Relaxed structures: Zn0.1875Cd0.8125Se/Zn0.375Cd0.25Mg0.375S0.6875Se0.3125 on InP(001)

Each layer is strained to the substrate's lattice, and an alloy is one quasirandom cell.

Bulk Zn0.375Cd0.25Mg0.375S0.6875Se0.3125, strained in its (001) plane (4 Cd, 6 Mg, 11 S, 5 Se and 6 Zn atoms), relaxed in r2SCAN+rVV10:
32
Lattice="8.3226 0 0 0 8.3226 0 0 0 10.7564" pbc="T T T"
Cd 4.158 0.043 0.586
Zn 4.12 4.134 0.598
Zn 0.073 4.193 0.622
Mg 8.316 8.273 0.589
Se 6.259 4.086 1.896
S 2.089 4.161 1.885
Se 6.294 0.09 2.118
Se 2.018 8.284 2.122
Mg 1.981 2.196 3.34
Zn 6.329 2.169 3.422
Mg 2.074 6.082 3.442
Cd 6.262 6.165 3.496
Se 4.197 2.213 4.662
S 8.276 2.177 4.756
S 4.102 6.116 4.825
S 0.066 6.164 4.896
Cd 4.156 0 6.097
Mg 8.317 0.046 6.078
Zn 8.303 4.133 6.092
Zn 4.156 4.181 6.116
S 6.234 4.069 7.294
S 2.07 4.153 7.29
S 6.291 0.112 7.481
S 2.015 8.311 7.479
Mg 2.138 2.128 8.649
Zn 6.201 2.16 8.677
Mg 2.076 6.173 8.701
Cd 6.251 6.18 8.724
S 4.215 2.215 9.967
Se 8.282 2.157 10.011
S 4.103 6.12 10.084
S 0.063 6.158 10.109

A superlattice of the two layers (26 Cd, 9 Mg, 15 S, 33 Se and 13 Zn atoms), relaxed in r2SCAN:
96
Lattice="8.3226 0 0 0 8.3226 0 0 0 34.8304" pbc="T T T"
Zn 0.018 0.027 0.695
Cd 8.314 4.153 0.752
Cd 4.154 8.314 0.836
Cd 4.165 4.186 0.888
Se 6.401 0 2.226
Se 1.928 0.033 2.254
Se 2.03 4.159 2.397
Se 6.289 4.177 2.401
Cd 1.989 2.049 3.946
Cd 6.331 2.031 3.906
Cd 1.976 6.3 3.904
Cd 6.341 6.308 3.925
Se 4.169 2.073 5.397
Se 4.153 6.258 5.38
Se 8.308 2.081 5.662
Se 0.002 6.251 5.663
Zn 8.314 0.004 6.996
Cd 4.152 4.171 6.981
Zn 8.31 4.165 7.005
Cd 4.154 8.32 6.989
Se 1.962 0 8.435
Se 6.346 0 8.435
Se 1.957 4.159 8.465
Se 6.346 4.161 8.465
Cd 1.996 2.06 10.062
Cd 6.313 2.062 10.058
Cd 1.997 6.26 10.058
Cd 6.31 6.259 10.054
Se 4.156 2.059 11.558
Se 4.156 6.255 11.556
Se 8.313 1.944 11.771
Se 8.311 6.36 11.762
Cd 4.162 4.158 13.125
Cd 8.317 4.156 13.188
Cd 4.166 8.318 13.193
Zn 8.297 8.306 13.257
Se 2.098 4.168 14.738
Se 1.979 8.298 14.684
Se 6.325 8.313 14.727
Se 6.219 4.148 14.751
Cd 2.06 2.063 16.284
Cd 2.068 6.24 16.339
Cd 6.248 6.22 16.345
Cd 6.265 2.08 16.356
Se 4.133 2.158 17.901
Se 4.154 6.146 17.945
Se 0.032 2.115 17.954
Se 0 6.176 17.967
Zn 0.081 4.143 19.334
Cd 4.146 0.011 19.417
Zn 4.081 4.133 19.355
Mg 0.013 8.31 19.355
Se 6.261 4.057 20.612
S 2.063 4.173 20.642
Se 6.319 0.089 20.881
Se 1.998 8.28 20.917
Mg 1.985 2.205 22.098
Zn 6.336 2.167 22.175
Mg 2.049 6.082 22.21
Cd 6.277 6.139 22.216
Se 4.201 2.209 23.397
S 8.284 2.173 23.501
S 4.108 6.113 23.535
S 0.056 6.166 23.645
Mg 8.314 0.043 24.819
Zn 8.31 4.13 24.823
Zn 4.169 4.185 24.836
Cd 4.16 8.311 24.825
S 6.241 4.073 26.003
S 2.082 4.154 25.995
S 6.293 0.106 26.212
S 2.018 8.31 26.207
Mg 2.147 2.14 27.354
Zn 6.207 2.169 27.382
Mg 2.077 6.16 27.403
Cd 6.261 6.168 27.451
S 4.22 2.244 28.657
Se 8.293 2.19 28.699
S 0.08 6.14 28.815
S 4.101 6.095 28.78
Cd 4.168 0.047 29.975
Mg 0.011 8.288 29.975
Zn 4.124 4.133 30.085
Zn 0.083 4.193 30.121
Se 6.271 4.087 31.401
S 2.093 4.162 31.394
Se 2.03 -0.001 31.477
Se 6.307 0.093 31.471
Mg 2.002 2.152 32.803
Mg 2.079 6.174 32.838
Zn 6.338 2.104 32.852
Cd 6.249 6.235 32.93
Se 4.219 2.115 34.107
S 8.282 2.001 34.19
S 4.078 6.226 34.226
S 0.089 6.348 34.276
